Relaxed structures from a DFT study of interstitial Ni at the C core of the basal 90° Shockley partial in SiC (P63mc)

They can include metastable forms and reference structures, such as a clean host or a free molecule. Learned potentials proposed many of the starting structures, and made any amorphous part.

The defect in the dipole's cell (C448NiSi448), relaxed in r2SCAN:
897
Lattice="19.5527 -20.1928 -1.5565 17.7566 20.1928 1.5522 0 0 12.3107" pbc="T T T"
C 8.889 -5.511 -0.059
C 17.578 -17.964 -0.016
Si 19.368 -17.34 -0.011
C 19.454 -15.448 -0.012
Si 15.938 -14.795 -0.012
Si 21.242 -14.821 -0.013
C 15.97 -12.905 -0.012
C 21.283 -12.919 -0.014
Si 14.206 -12.275 -0.011
Si 19.512 -12.286 -0.013
Si 24.854 -12.307 -0.02
C 14.205 -10.403 -0.012
C 19.521 -10.395 -0.012
C 24.866 -10.396 -0.014
Si 12.429 -9.792 -0.013
Si 17.742 -9.765 -0.011
Si 23.084 -9.753 -0.012
Si 28.434 -9.758 -0.016
C 12.412 -7.919 -0.017
C 17.721 -7.873 -0.01
C 23.077 -7.843 -0.01
C 28.443 -7.829 -0.009
Si 8.885 -7.358 -0.032
Si 14.171 -7.284 -0.01
Si 19.49 -7.24 -0.009
Si 24.858 -7.196 -0.009
Si 30.235 -7.204 -0.017
C 14.131 -5.409 -0.006
C 19.437 -5.35 -0.008
C 24.83 -5.285 -0.003
C 30.261 -5.287 -0.021
Si 10.643 -4.881 -0.018
Si 5.413 -4.818 -0.017
Si 15.874 -4.748 -0.006
Si 21.202 -4.706 -0.009
Si 32.082 -4.688 -0.012
Si 26.619 -4.617 0.031
C 10.66 -3.045 -0.015
C 5.499 -2.923 -0.008
C 15.775 -2.857 0.001
C 21.087 -2.811 -0.011
C 32.163 -2.783 -0.017
Si 13.987 -2.255 0
Si 3.794 -2.248 0.011
Si 19.267 -2.198 -0.006
Si 24.642 -2.115 0.012
Si 30.375 -2.107 -0.029
Ni 8.04 -0.383 0.042
C 13.771 -0.365 0.023
C 19.057 -0.313 -0.003
C 36.01 -0.303 -0.007
Si 5.852 0.29 0.039
C 26.564 -2.683 0.091
C 4.038 -0.347 0.061
Si 11.964 0.233 0.051
Si 27.17 0.537 0.37
C 8.103 -3.052 1.394
Si 25.079 0.534 1.404
C 20.23 -17.979 1.53
Si 22.036 -17.359 1.534
C 22.119 -15.463 1.527
C 16.806 -15.432 1.526
Si 18.583 -14.807 1.526
Si 23.918 -14.845 1.521
C 13.326 -12.884 1.528
C 18.623 -12.911 1.526
C 23.953 -12.934 1.521
Si 16.856 -12.281 1.526
Si 22.178 -12.292 1.524
C 11.55 -10.413 1.528
C 16.86 -10.398 1.527
C 22.191 -10.392 1.526
C 27.54 -10.405 1.523
Si 9.773 -9.811 1.526
Si 15.084 -9.777 1.528
Si 20.408 -9.76 1.528
Si 25.761 -9.751 1.525
C 9.765 -7.948 1.515
C 15.064 -7.895 1.527
C 20.392 -7.861 1.529
C 25.763 -7.829 1.529
Si 11.529 -7.327 1.527
Si 16.824 -7.256 1.529
Si 22.167 -7.224 1.529
Si 27.549 -7.185 1.534
C 6.261 -5.461 1.52
C 11.508 -5.466 1.53
C 16.773 -5.371 1.532
C 22.119 -5.33 1.531
C 27.557 -5.266 1.546
Si 8.04 -4.889 1.471
Si 13.24 -4.787 1.53
Si 18.527 -4.726 1.532
Si 23.892 -4.675 1.533
Si 29.385 -4.655 1.532
C 2.89 -2.87 1.541
C 13.163 -2.894 1.541
C 18.413 -2.833 1.534
C 23.776 -2.781 1.535
C 29.455 -2.758 1.533
Si 6.41 -2.377 1.538
Si 11.385 -2.317 1.527
Si 16.61 -2.217 1.54
Si 21.939 -2.175 1.532
Si 33.117 -2.173 1.526
C 1.345 -0.316 1.548
C 21.693 -0.293 1.53
C 33.359 -0.28 1.499
Si 9.4 0.258 1.5
Si 19.894 0.328 1.539
Si 35.159 0.337 1.522
Si 29.926 0.394 1.524
C 8.971 2.137 1.484
C 3.351 2.196 1.548
C 14.38 2.178 1.549
C 19.725 2.22 1.541
Si 5.176 2.807 1.545
Si 10.763 2.779 1.527
Si 16.153 2.821 1.544
Si 21.469 2.864 1.539
Si 31.857 2.894 1.543
C 5.248 4.703 1.535
C 10.692 4.674 1.533
C 16.068 4.713 1.542
C 21.396 4.748 1.545
C 31.921 4.779 1.543
Si 7.059 5.309 1.51
Si 12.474 5.323 1.539
Si 17.838 5.355 1.542
Si 28.426 5.456 1.548
C 7.079 7.231 1.527
C 12.446 7.232 1.541
C 17.798 7.25 1.543
C 23.118 7.28 1.548
C 28.426 7.32 1.543
Si 10.656 7.857 1.538
Si 16.014 7.87 1.543
Si 21.342 7.885 1.545
Si 26.651 7.913 1.549
C 10.659 9.775 1.542
C 16.007 9.765 1.544
C 21.328 9.762 1.544
C 26.644 9.772 1.54
Si 14.23 10.404 1.544
Si 19.558 10.395 1.544
Si 24.868 10.379 1.542
C 24.866 12.245 1.537
C 14.252 12.31 1.547
C 19.572 12.286 1.545
Si 16.041 12.93 1.546
Si 21.348 12.896 1.543
C 16.096 14.824 1.549
C 21.391 14.78 1.545
Si 17.892 15.449 1.549
Si 27.661 -2.092 1.607
C 11.147 -0.42 1.585
C 16.39 -0.331 1.556
Si 3.148 0.306 1.569
Si 14.566 0.284 1.575
C 30.083 2.288 1.558
C 24.911 2.385 1.551
Si 26.663 2.99 1.602
C 26.665 4.845 1.574
Si 23.147 5.402 1.551
C 18.005 17.346 1.555
Si 16.256 17.994 1.551
C 28.156 -0.24 1.737
C 6.829 -0.546 1.789
C 8.327 -0.563 2.699
C 8.883 -5.492 3.035
Si 8.823 -2.389 2.952
Si 24.683 -2.119 3.044
C 24.411 -0.237 3
C 30.819 -0.249 3.014
Si 22.555 0.36 3.048
Si 7.937 2.746 3.007
C 7.952 4.659 3.04
C 17.574 -17.964 3.064
Si 19.364 -17.34 3.067
C 19.452 -15.447 3.065
Si 15.949 -14.782 3.066
Si 21.239 -14.82 3.064
C 15.977 -12.897 3.067
C 21.282 -12.918 3.063
Si 14.208 -12.278 3.068
Si 19.51 -12.286 3.065
Si 24.853 -12.305 3.058
C 14.207 -10.405 3.067
C 19.52 -10.395 3.067
C 24.866 -10.394 3.064
Si 12.432 -9.796 3.065
Si 17.741 -9.766 3.067
Si 23.084 -9.753 3.065
Si 28.434 -9.756 3.064
C 12.418 -7.928 3.061
C 17.72 -7.874 3.068
C 23.077 -7.843 3.068
C 28.442 -7.828 3.074
Si 8.885 -7.348 3.053
Si 14.173 -7.284 3.064
Si 19.489 -7.241 3.068
Si 24.859 -7.197 3.068
Si 30.235 -7.203 3.075
C 14.133 -5.407 3.065
C 19.435 -5.352 3.07
C 24.832 -5.288 3.069
C 30.263 -5.287 3.084
Si 5.414 -4.822 3.068
Si 10.623 -4.842 3.057
Si 15.874 -4.747 3.07
Si 21.2 -4.707 3.07
Si 32.088 -4.696 3.074
Si 26.622 -4.619 3.075
C 10.588 -2.951 3.068
C 5.502 -2.942 3.077
C 15.771 -2.853 3.077
C 21.081 -2.815 3.07
C 32.183 -2.801 3.078
C 26.572 -2.687 3.078
Si 13.979 -2.251 3.084
Si 3.793 -2.249 3.078
Si 19.264 -2.199 3.073
Si 30.413 -2.111 3.069
C 13.702 -0.367 3.137
C 3.989 -0.348 3.097
C 19.046 -0.315 3.071
C 35.999 -0.301 3.072
Si 0.5 0.322 3.09
Si 5.787 0.252 3.135
Si 17.247 0.311 3.083
Si 32.563 0.361 3.051
C 6.07 2.142 3.065
C 11.665 2.121 3.093
C 17.071 2.204 3.08
C 22.355 2.246 3.081
C 32.71 2.255 3.075
C 27.527 2.376 3.148
Si 13.457 2.784 3.091
Si 18.826 2.843 3.078
Si 24.071 2.928 3.101
Si 34.484 2.871 3.075
Si 29.277 2.998 3.093
C 13.378 4.683 3.081
C 18.741 4.73 3.08
C 24.031 4.799 3.101
C 29.3 4.85 3.083
Si 9.76 5.288 3.069
Si 15.159 5.336 3.082
Si 20.501 5.373 3.082
Si 25.783 5.443 3.108
Si 31.07 5.435 3.081
C 9.759 7.214 3.076
C 15.123 7.24 3.082
C 20.463 7.261 3.083
C 25.77 7.309 3.092
Si 7.978 7.868 3.07
Si 13.335 7.863 3.082
Si 18.684 7.878 3.082
Si 23.994 7.901 3.087
Si 29.311 7.917 3.083
C 13.333 9.77 3.083
C 18.672 9.765 3.082
C 23.983 9.766 3.081
Si 11.554 10.422 3.081
Si 16.899 10.399 3.083
Si 22.212 10.388 3.082
C 11.569 12.345 3.085
C 16.919 12.298 3.084
C 22.217 12.268 3.081
Si 18.7 12.918 3.084
Si 23.992 12.864 3.076
Si 13.367 12.952 3.084
C 18.754 14.808 3.087
C 13.412 14.852 3.085
Si 20.541 15.426 3.086
Si 15.222 15.467 3.087
C 15.328 17.366 3.087
Si 18.912 17.978 3.094
Si 11.834 0.218 3.188
Si 27.875 0.564 3.443
Si 8.31 0.212 4.405
C 8.057 -3.021 4.529
Si 29.97 0.54 4.472
C 8.784 2.085 4.531
C 20.228 -17.978 4.604
Si 22.034 -17.357 4.607
C 22.117 -15.462 4.601
C 16.804 -15.434 4.605
Si 18.583 -14.808 4.605
Si 23.916 -14.843 4.595
C 13.323 -12.891 4.607
C 18.623 -12.912 4.605
C 23.952 -12.933 4.596
Si 16.856 -12.281 4.606
Si 22.177 -12.291 4.601
C 11.551 -10.413 4.605
C 16.86 -10.398 4.607
C 22.191 -10.392 4.604
C 27.539 -10.404 4.6
Si 9.774 -9.813 4.602
Si 15.084 -9.775 4.605
Si 20.409 -9.759 4.605
Si 25.76 -9.749 4.603
C 9.768 -7.951 4.591
C 15.063 -7.891 4.605
C 20.393 -7.859 4.607
C 25.761 -7.827 4.608
Si 11.53 -7.327 4.594
Si 16.824 -7.256 4.607
Si 22.17 -7.221 4.607
Si 27.545 -7.176 4.613
C 6.257 -5.469 4.601
C 11.511 -5.464 4.589
C 16.772 -5.371 4.609
C 22.126 -5.324 4.608
C 27.535 -5.242 4.625
Si 8.022 -4.878 4.572
Si 13.25 -4.8 4.606
Si 18.527 -4.726 4.609
Si 23.904 -4.668 4.606
Si 29.339 -4.603 4.609
C 2.89 -2.865 4.617
C 13.186 -2.919 4.616
C 18.413 -2.834 4.612
C 23.81 -2.766 4.598
C 29.337 -2.63 4.605
Si 11.419 -2.37 4.633
Si 6.375 -2.305 4.619
Si 16.612 -2.218 4.616
Si 21.951 -2.173 4.602
Si 33.127 -2.174 4.608
C 1.358 -0.316 4.632
C 16.408 -0.331 4.622
C 21.695 -0.293 4.578
C 33.36 -0.282 4.605
Si 14.599 0.286 4.638
Si 19.894 0.328 4.599
Si 35.157 0.338 4.615
Si 25.119 0.386 4.599
C 3.364 2.191 4.63
C 14.401 2.181 4.622
C 19.721 2.22 4.615
C 24.958 2.284 4.632
C 30.141 2.39 4.621
Si 10.682 2.685 4.608
Si 5.196 2.79 4.627
Si 16.164 2.825 4.62
Si 21.463 2.864 4.616
Si 31.891 2.936 4.617
C 10.654 4.622 4.613
C 5.253 4.695 4.615
C 16.073 4.715 4.619
C 21.394 4.75 4.621
C 26.663 4.832 4.649
C 31.941 4.808 4.618
Si 7.059 5.309 4.594
Si 12.453 5.298 4.617
Si 17.842 5.357 4.62
Si 23.141 5.415 4.627
Si 28.426 5.446 4.631
C 7.078 7.232 4.607
C 12.436 7.218 4.618
C 17.8 7.252 4.621
C 23.115 7.288 4.625
C 28.426 7.313 4.624
Si 10.653 7.86 4.615
Si 16.015 7.871 4.62
Si 21.34 7.889 4.622
Si 26.652 7.912 4.628
C 10.658 9.777 4.619
C 16.008 9.766 4.621
C 21.327 9.765 4.621
C 26.644 9.771 4.618
Si 14.231 10.406 4.621
Si 19.558 10.396 4.621
Si 24.869 10.381 4.619
C 24.868 12.25 4.615
C 14.252 12.313 4.623
C 19.572 12.286 4.622
Si 16.041 12.931 4.623
Si 21.348 12.896 4.621
C 16.096 14.826 4.625
C 21.39 14.778 4.622
Si 17.892 15.451 4.626
C 18.003 17.349 4.63
Si 16.252 17.995 4.628
Si 27.38 -2.064 4.673
C 6.556 -0.4 4.707
Si 3.176 0.298 4.656
Si 26.669 2.972 4.676
C 11.026 -0.537 4.834
C 26.894 -0.233 4.798
C 9.495 -0.558 5.55
Si 8.974 -2.394 6.002
C 17.578 -17.965 6.14
Si 19.368 -17.341 6.143
C 19.454 -15.448 6.143
Si 15.939 -14.795 6.143
Si 21.241 -14.821 6.142
C 15.971 -12.905 6.144
C 21.283 -12.919 6.141
Si 14.206 -12.276 6.144
Si 19.511 -12.286 6.143
Si 24.851 -12.302 6.135
C 14.206 -10.404 6.143
C 19.521 -10.395 6.144
C 24.865 -10.393 6.141
Si 12.43 -9.793 6.143
Si 17.742 -9.765 6.144
Si 23.083 -9.752 6.143
Si 28.434 -9.757 6.14
C 12.414 -7.92 6.14
C 17.721 -7.873 6.145
C 23.076 -7.842 6.146
C 28.443 -7.828 6.147
Si 8.885 -7.357 6.127
Si 14.172 -7.284 6.145
Si 19.49 -7.24 6.146
Si 24.858 -7.196 6.147
Si 30.235 -7.203 6.138
C 8.892 -5.509 6.105
C 14.132 -5.407 6.149
C 19.438 -5.351 6.147
C 30.261 -5.287 6.134
Si 10.646 -4.892 6.142
Si 5.407 -4.819 6.136
Si 15.876 -4.749 6.15
Si 21.202 -4.706 6.146
Si 32.082 -4.688 6.143
C 5.481 -2.936 6.137
C 21.088 -2.811 6.143
C 32.164 -2.783 6.138
Si 19.269 -2.198 6.148
Si 30.375 -2.107 6.126
C 19.061 -0.313 6.15
C 24.234 -0.262 6.103
C 36.01 -0.303 6.146
C 30.642 -0.216 6.079
Si 22.49 0.35 6.129
Si 32.496 0.371 6.123
C 11.693 2.121 6.143
Si 7.946 2.737 6.104
C 7.953 4.658 6.131
Si 9.759 5.289 6.147
Si 7.978 7.872 6.148
C 24.83 -5.284 6.152
Si 26.619 -4.617 6.186
C 10.657 -3.06 6.153
C 15.778 -2.858 6.156
C 26.564 -2.683 6.247
Si 13.993 -2.256 6.16
Si 3.783 -2.241 6.164
Si 24.642 -2.115 6.167
C 13.79 -0.366 6.181
C 4.024 -0.345 6.221
Si 11.994 0.225 6.225
Si 0.497 0.323 6.162
Si 17.248 0.311 6.162
C 6.088 2.147 6.182
C 17.071 2.204 6.16
C 22.346 2.245 6.151
C 32.698 2.256 6.154
C 27.515 2.353 6.227
Si 13.47 2.795 6.153
Si 18.827 2.841 6.158
Si 24.065 2.933 6.155
Si 29.268 2.946 6.175
Si 34.48 2.868 6.156
C 13.383 4.689 6.155
C 18.742 4.729 6.159
C 24.028 4.801 6.159
C 29.294 4.818 6.169
Si 15.162 5.34 6.156
Si 20.502 5.372 6.161
Si 25.782 5.44 6.181
Si 31.063 5.424 6.159
C 9.758 7.216 6.153
C 15.125 7.241 6.158
C 20.463 7.261 6.161
C 25.769 7.307 6.168
Si 13.336 7.862 6.156
Si 18.684 7.878 6.16
Si 23.994 7.9 6.164
Si 29.311 7.918 6.16
C 13.334 9.767 6.158
C 18.672 9.765 6.16
C 23.983 9.767 6.159
Si 11.556 10.418 6.159
Si 16.899 10.399 6.16
Si 22.211 10.387 6.159
C 11.575 12.334 6.163
C 16.919 12.298 6.162
C 22.217 12.267 6.159
Si 13.37 12.95 6.164
Si 18.7 12.918 6.162
Si 23.992 12.86 6.155
C 13.418 14.849 6.167
C 18.753 14.809 6.163
Si 20.54 15.429 6.163
Si 15.225 15.466 6.165
C 15.334 17.365 6.167
Si 18.913 17.979 6.171
Si 5.881 0.247 6.273
Si 27.17 0.536 6.526
Si 9.42 0.213 7.332
C 8.077 -3.021 7.547
Si 8.033 -4.872 7.626
Si 25.079 0.534 7.559
C 8.977 2.113 7.567
C 20.228 -17.979 7.686
Si 22.034 -17.358 7.686
C 22.118 -15.462 7.683
C 16.806 -15.432 7.681
Si 18.583 -14.807 7.681
Si 23.917 -14.842 7.674
C 13.327 -12.884 7.683
C 18.623 -12.912 7.681
C 23.953 -12.933 7.676
Si 16.856 -12.281 7.682
Si 22.177 -12.291 7.68
C 11.551 -10.414 7.683
C 16.861 -10.398 7.682
C 22.191 -10.392 7.682
C 27.54 -10.404 7.679
Si 9.774 -9.813 7.681
Si 15.085 -9.778 7.683
Si 20.408 -9.76 7.683
Si 25.76 -9.751 7.68
C 9.767 -7.951 7.67
C 15.065 -7.896 7.682
C 20.392 -7.861 7.685
C 25.762 -7.829 7.685
Si 11.531 -7.328 7.684
Si 16.825 -7.257 7.684
Si 22.167 -7.224 7.685
Si 27.549 -7.185 7.69
C 6.258 -5.46 7.673
C 11.511 -5.469 7.689
C 16.775 -5.372 7.687
C 22.119 -5.33 7.686
C 27.557 -5.266 7.702
Si 13.243 -4.79 7.687
Si 18.529 -4.726 7.686
Si 23.892 -4.675 7.689
Si 29.385 -4.655 7.688
C 2.881 -2.873 7.694
C 13.172 -2.898 7.698
C 18.418 -2.833 7.688
C 23.776 -2.781 7.691
C 29.455 -2.758 7.688
Si 6.367 -2.369 7.673
Si 11.397 -2.317 7.689
Si 16.617 -2.217 7.694
Si 21.939 -2.175 7.688
Si 33.117 -2.173 7.681
C 1.334 -0.317 7.705
C 16.405 -0.331 7.707
C 21.694 -0.293 7.685
C 33.36 -0.281 7.654
Si 3.136 0.304 7.718
Si 14.59 0.285 7.73
Si 19.895 0.328 7.695
Si 35.16 0.336 7.677
Si 29.926 0.394 7.679
C 3.347 2.197 7.704
C 14.389 2.18 7.702
C 19.726 2.22 7.697
C 30.083 2.287 7.713
C 24.911 2.385 7.707
Si 5.175 2.805 7.694
Si 10.761 2.766 7.671
Si 16.158 2.823 7.699
Si 21.469 2.864 7.695
Si 31.858 2.894 7.698
C 5.245 4.705 7.69
C 10.691 4.668 7.686
C 16.07 4.714 7.697
C 21.396 4.748 7.7
C 26.665 4.845 7.729
C 31.921 4.779 7.698
Si 7.052 5.324 7.664
Si 12.473 5.321 7.694
Si 17.84 5.356 7.697
Si 23.147 5.402 7.707
Si 28.426 5.456 7.704
C 7.075 7.241 7.682
C 12.445 7.231 7.696
C 17.799 7.251 7.698
C 23.118 7.28 7.703
C 28.426 7.32 7.699
Si 10.656 7.859 7.693
Si 16.014 7.871 7.698
Si 21.342 7.886 7.7
Si 26.651 7.912 7.704
C 10.659 9.777 7.697
C 16.007 9.766 7.699
C 21.329 9.763 7.698
C 26.644 9.771 7.696
Si 14.23 10.404 7.699
Si 19.558 10.395 7.699
Si 24.868 10.379 7.697
C 24.867 12.246 7.693
C 14.252 12.31 7.702
C 19.571 12.285 7.7
Si 16.041 12.93 7.701
Si 21.347 12.896 7.698
C 16.095 14.824 7.704
C 21.387 14.777 7.699
Si 17.891 15.449 7.703
C 18.003 17.346 7.707
Si 16.255 17.994 7.705
Si 27.661 -2.092 7.762
C 11.16 -0.422 7.751
Si 26.662 2.99 7.757
C 6.697 -0.52 7.856
C 28.156 -0.239 7.892
C 8.19 -0.503 8.497
Si 8.812 -2.315 9.112
Si 7.945 2.752 9.118
C 17.573 -17.964 9.22
Si 19.364 -17.339 9.223
C 19.452 -15.447 9.221
Si 15.949 -14.782 9.221
Si 21.239 -14.819 9.22
C 15.977 -12.898 9.222
C 21.282 -12.918 9.219
Si 14.208 -12.278 9.223
Si 19.51 -12.286 9.221
Si 24.855 -12.308 9.213
C 14.207 -10.406 9.223
C 19.52 -10.395 9.222
C 24.867 -10.396 9.219
Si 12.432 -9.797 9.222
Si 17.741 -9.766 9.222
Si 23.084 -9.754 9.221
Si 28.434 -9.757 9.22
C 12.419 -7.929 9.218
C 17.72 -7.874 9.224
C 23.077 -7.844 9.223
C 28.442 -7.828 9.229
Si 8.884 -7.349 9.202
Si 14.175 -7.286 9.219
Si 19.489 -7.241 9.224
Si 24.859 -7.197 9.224
Si 30.235 -7.204 9.231
C 8.88 -5.495 9.178
C 14.137 -5.411 9.219
C 19.436 -5.352 9.226
C 24.832 -5.288 9.224
C 30.263 -5.288 9.239
Si 5.405 -4.828 9.219
Si 10.615 -4.832 9.207
Si 15.877 -4.748 9.225
Si 21.2 -4.708 9.225
Si 32.088 -4.696 9.229
Si 26.622 -4.619 9.231
C 5.482 -2.95 9.218
C 10.576 -2.943 9.213
C 15.78 -2.855 9.23
C 21.082 -2.816 9.226
C 32.183 -2.802 9.233
C 26.572 -2.687 9.234
Si 3.779 -2.252 9.231
Si 13.992 -2.252 9.238
Si 19.265 -2.2 9.229
Si 24.683 -2.119 9.199
Si 30.413 -2.111 9.225
C 19.048 -0.315 9.228
C 35.996 -0.302 9.229
C 24.41 -0.237 9.156
C 30.82 -0.249 9.169
Si 0.495 0.322 9.245
Si 17.25 0.311 9.24
Si 22.554 0.359 9.204
Si 32.563 0.361 9.206
C 6.069 2.137 9.215
C 11.677 2.123 9.234
C 17.071 2.204 9.237
C 22.354 2.246 9.236
C 32.71 2.255 9.231
Si 13.461 2.787 9.241
Si 18.826 2.843 9.234
Si 34.484 2.871 9.23
Si 29.277 2.998 9.248
C 7.952 4.663 9.178
C 13.382 4.686 9.235
C 18.742 4.73 9.236
C 29.3 4.85 9.238
Si 9.762 5.289 9.219
Si 15.16 5.338 9.237
Si 20.501 5.372 9.238
Si 31.07 5.435 9.237
C 9.759 7.215 9.23
C 15.124 7.241 9.237
C 20.463 7.261 9.238
C 25.77 7.308 9.247
Si 7.978 7.868 9.226
Si 13.335 7.864 9.237
Si 18.684 7.877 9.237
Si 23.994 7.901 9.242
Si 29.311 7.916 9.238
C 13.333 9.77 9.238
C 18.672 9.764 9.237
C 23.983 9.766 9.236
Si 11.554 10.422 9.237
Si 16.899 10.399 9.238
Si 22.211 10.388 9.237
C 11.569 12.346 9.24
C 16.918 12.297 9.239
C 22.217 12.268 9.236
Si 18.699 12.917 9.239
Si 23.992 12.865 9.231
Si 13.367 12.952 9.239
C 18.751 14.807 9.241
C 13.412 14.852 9.24
Si 20.536 15.424 9.239
Si 15.222 15.467 9.242
C 15.328 17.366 9.243
Si 18.906 17.978 9.248
C 13.734 -0.366 9.279
C 3.964 -0.35 9.259
Si 5.755 0.241 9.266
Si 11.881 0.217 9.318
C 27.527 2.376 9.304
Si 24.071 2.928 9.256
C 24.031 4.799 9.256
Si 25.783 5.442 9.263
Si 27.876 0.564 9.598
Si 8.379 0.253 10.223
C 8.023 -3.063 10.641
Si 29.97 0.54 10.627
C 8.81 2.105 10.633
C 9.767 -7.951 10.743
Si 11.528 -7.323 10.747
C 11.509 -5.458 10.74
Si 8.009 -4.896 10.708
C 21.694 -0.293 10.735
Si 10.693 2.692 10.743
Si 7.066 5.298 10.746
C 20.229 -17.977 10.76
Si 22.034 -17.356 10.763
C 22.119 -15.462 10.757
C 16.804 -15.434 10.76
Si 18.583 -14.808 10.761
Si 23.918 -14.844 10.751
C 13.323 -12.891 10.762
C 18.623 -12.912 10.76
C 23.953 -12.935 10.752
Si 16.856 -12.281 10.762
Si 22.178 -12.292 10.757
C 11.551 -10.414 10.76
C 16.86 -10.398 10.762
C 22.191 -10.392 10.759
C 27.539 -10.407 10.755
Si 9.774 -9.812 10.756
Si 15.084 -9.775 10.761
Si 20.409 -9.759 10.761
Si 25.761 -9.751 10.758
C 15.063 -7.892 10.761
C 20.393 -7.859 10.762
C 25.761 -7.828 10.763
Si 16.824 -7.256 10.762
Si 22.17 -7.222 10.762
Si 27.545 -7.176 10.768
C 6.245 -5.481 10.754
C 16.773 -5.372 10.765
C 22.126 -5.324 10.764
C 27.535 -5.242 10.781
Si 13.254 -4.803 10.758
Si 18.527 -4.726 10.765
Si 23.904 -4.668 10.762
Si 29.339 -4.603 10.764
C 2.892 -2.866 10.777
C 13.202 -2.931 10.763
C 18.414 -2.834 10.768
C 23.81 -2.766 10.754
C 29.337 -2.63 10.76
Si 11.44 -2.369 10.768
Si 6.367 -2.33 10.751
Si 16.613 -2.218 10.772
Si 21.951 -2.173 10.758
Si 33.127 -2.174 10.764
Si 27.38 -2.064 10.829
C 6.589 -0.423 10.793
C 1.353 -0.317 10.793
C 16.408 -0.332 10.78
C 33.36 -0.282 10.762
Si 3.164 0.301 10.806
Si 14.598 0.286 10.794
Si 19.893 0.327 10.757
Si 35.157 0.338 10.772
Si 25.119 0.386 10.755
C 3.363 2.192 10.784
C 14.398 2.181 10.778
C 19.72 2.22 10.772
C 24.958 2.284 10.788
C 30.141 2.39 10.776
Si 5.193 2.798 10.767
Si 16.162 2.825 10.776
Si 21.463 2.864 10.772
Si 31.891 2.936 10.772
Si 26.669 2.972 10.831
C 10.659 4.627 10.762
C 5.254 4.696 10.766
C 16.073 4.715 10.775
C 21.393 4.749 10.776
C 26.663 4.832 10.805
C 31.941 4.808 10.774
Si 12.456 5.301 10.77
Si 17.841 5.356 10.775
Si 23.141 5.415 10.783
Si 28.426 5.446 10.787
C 7.081 7.225 10.762
C 12.437 7.22 10.773
C 17.8 7.251 10.776
C 23.114 7.288 10.78
C 28.426 7.313 10.779
Si 10.654 7.859 10.77
Si 16.015 7.871 10.775
Si 21.339 7.888 10.777
Si 26.651 7.911 10.783
C 10.658 9.776 10.774
C 16.008 9.766 10.776
C 21.326 9.764 10.775
C 26.644 9.77 10.773
Si 14.231 10.406 10.776
Si 19.557 10.395 10.777
Si 24.868 10.38 10.774
C 24.867 12.248 10.769
C 14.251 12.313 10.778
C 19.569 12.284 10.777
Si 16.041 12.931 10.778
Si 21.345 12.893 10.776
C 16.095 14.825 10.78
C 21.384 14.774 10.776
Si 17.891 15.45 10.781
C 18.002 17.349 10.787
Si 16.251 17.994 10.784
C 11.099 -0.532 10.911
C 26.894 -0.233 10.954
C 9.581 -0.738 11.129
Si 8.973 -2.398 12.073
C 30.642 -0.216 12.234
C 24.234 -0.262 12.259
Si 0.496 0.324 12.321
Si 17.243 0.31 12.321
Si 22.49 0.35 12.284
Si 32.495 0.371 12.279
C 11.677 2.129 12.299
C 6.082 2.158 12.327
C 17.068 2.204 12.317
C 22.346 2.245 12.307
C 32.698 2.256 12.31
Si 7.963 2.698 12.251
Si 13.462 2.795 12.307
Si 18.825 2.84 12.314
Si 24.066 2.933 12.31
Si 29.268 2.946 12.331
Si 34.48 2.868 12.312
C 7.962 4.633 12.284
C 13.382 4.69 12.31
C 18.741 4.728 12.315
C 24.028 4.801 12.315
C 29.294 4.818 12.324
Si 9.762 5.285 12.298
Si 15.161 5.339 12.311
Si 20.501 5.371 12.316
Si 25.782 5.44 12.337
Si 31.063 5.424 12.315
C 9.759 7.213 12.307
C 15.125 7.241 12.313
C 20.463 7.26 12.316
C 25.769 7.307 12.324
Si 7.979 7.867 12.303
Si 13.336 7.863 12.311
Si 18.684 7.877 12.316
Si 23.994 7.9 12.319
Si 29.311 7.918 12.316
C 13.335 9.768 12.313
C 18.672 9.764 12.316
C 23.983 9.766 12.314
Si 11.556 10.417 12.314
Si 16.899 10.399 12.316
Si 22.209 10.385 12.315
C 11.575 12.334 12.318
C 16.918 12.298 12.317
C 22.212 12.262 12.314
Si 13.37 12.95 12.319
Si 18.7 12.917 12.317
Si 23.986 12.854 12.31
C 13.418 14.849 12.322
C 18.753 14.808 12.319
Si 20.54 15.427 12.319
Si 15.225 15.466 12.321
C 15.334 17.364 12.324
Si 18.912 17.978 12.329
C 27.515 2.353 12.382
